Relaxed crystal structures

Ba5Ho8Mn4O21 (I4/m), relaxed in r2SCAN+U:
{"group": "I4/m", "cell": {"a": 13.802, "c": 5.723}, "sites": [["Ba", "2a", 0, 0, 0], ["Ba", "8h", 0.1396, 0.4649, 0], ["Ho", "8h", 0.17, 0.7521, 0], ["Ho", "8h", 0.3583, 0.5887, 0], ["Mn", "8h", 0.0399, 0.2484, 0], ["O", "2b", 0, 0, 0.5], ["O", "8h", 0.0395, 0.6278, 0], ["O", "16i", 0.0489, 0.8227, 0.252], ["O", "16i", 0.1493, 0.2568, 0.2513]]}

Ho5Mn2O12 (C2/m), relaxed in r2SCAN+U:
{"group": "C2/m", "cell": {"a": 12.165, "b": 5.672, "c": 7.125, "beta": 107.08}, "sites": [["Ho", "4i", 0.1947, 0, 0.3567], ["Ho", "4i", 0.192, 0, 0.8347], ["Ho", "2d", 0, 0.5, 0.5], ["Mn", "4g", 0, 0.2549, 0], ["O", "8j", 0.1607, 0.2406, 0.0806], ["O", "8j", 0.1526, 0.2505, 0.5749], ["O", "4i", 0, 0, 0.1802], ["O", "4i", 0.5001, 0, 0.1779]]}

Ho2Mn2O7 (Imm2), relaxed in r2SCAN+U:
{"group": "Imm2", "cell": {"a": 6.933, "b": 9.834, "c": 7.104}, "sites": [["Ho", "4c", 0.2472, 0, 0], ["Ho", "4d", 0, 0.2762, 0.1892], ["Mn", "4c", 0.2421, 0, 0.4522], ["Mn", "4d", 0, 0.2465, 0.7039], ["O", "2a", 0, 0, 0.339], ["O", "2b", 0, 0.5, 0.0521], ["O", "4d", 0, 0.1478, 0.9422], ["O", "4d", 0, 0.3527, 0.4732], ["O", "8e", 0.2044, 0.1307, 0.6401], ["O", "8e", 0.2115, 0.3648, 0.7641]]}

Ho2Mn2O7 (P21), relaxed in r2SCAN+U:
{"group": "P2_1", "cell": {"a": 7.352, "b": 5.194, "c": 12.656, "beta": 98.36}, "sites": [["Ho", "2a", 0.2716, 0.7363, 0.0881], ["Ho", "2a", 0.7839, 0.758, 0.1312], ["Ho", "2a", 0.357, 0.1601, 0.4327], ["Ho", "2a", 0.8552, 0.2321, 0.3864], ["Mn", "2a", 0.0275, 0.2439, 0.1147], ["Mn", "2a", 0.5282, 0.2423, 0.1132], ["Mn", "2a", 0.0881, 0.7257, 0.3204], ["Mn", "2a", 0.5738, 0.7324, 0.317], ["O", "2a", 0.9593, 0.9516, 0.0209], ["O", "2a", 0.5512, 0.9496, 0.0203], ["O", "2a", -0.0094, 0.0453, 0.23], ["O", "2a", 0.6221, 0.0424, 0.2277], ["O", "2a", 0.0724, 0.5598, 0.1807], ["O", "2a", 0.5161, 0.5537, 0.1821], ["O", "2a", 0.1319, 0.4308, 0.3864], ["O", "2a", 0.5752, 0.4552, 0.4055], ["O", "2a", 0.0901, 0.9246, 0.4424], ["O", "2a", 0.6334, 0.9444, 0.4296], ["O", "2a", 0.2769, 0.1607, 0.1096], ["O", "2a", 0.7719, 0.333, 0.0887], ["O", "2a", 0.326, 0.8341, 0.3039], ["O", "2a", 0.8271, 0.6375, 0.3063]]}
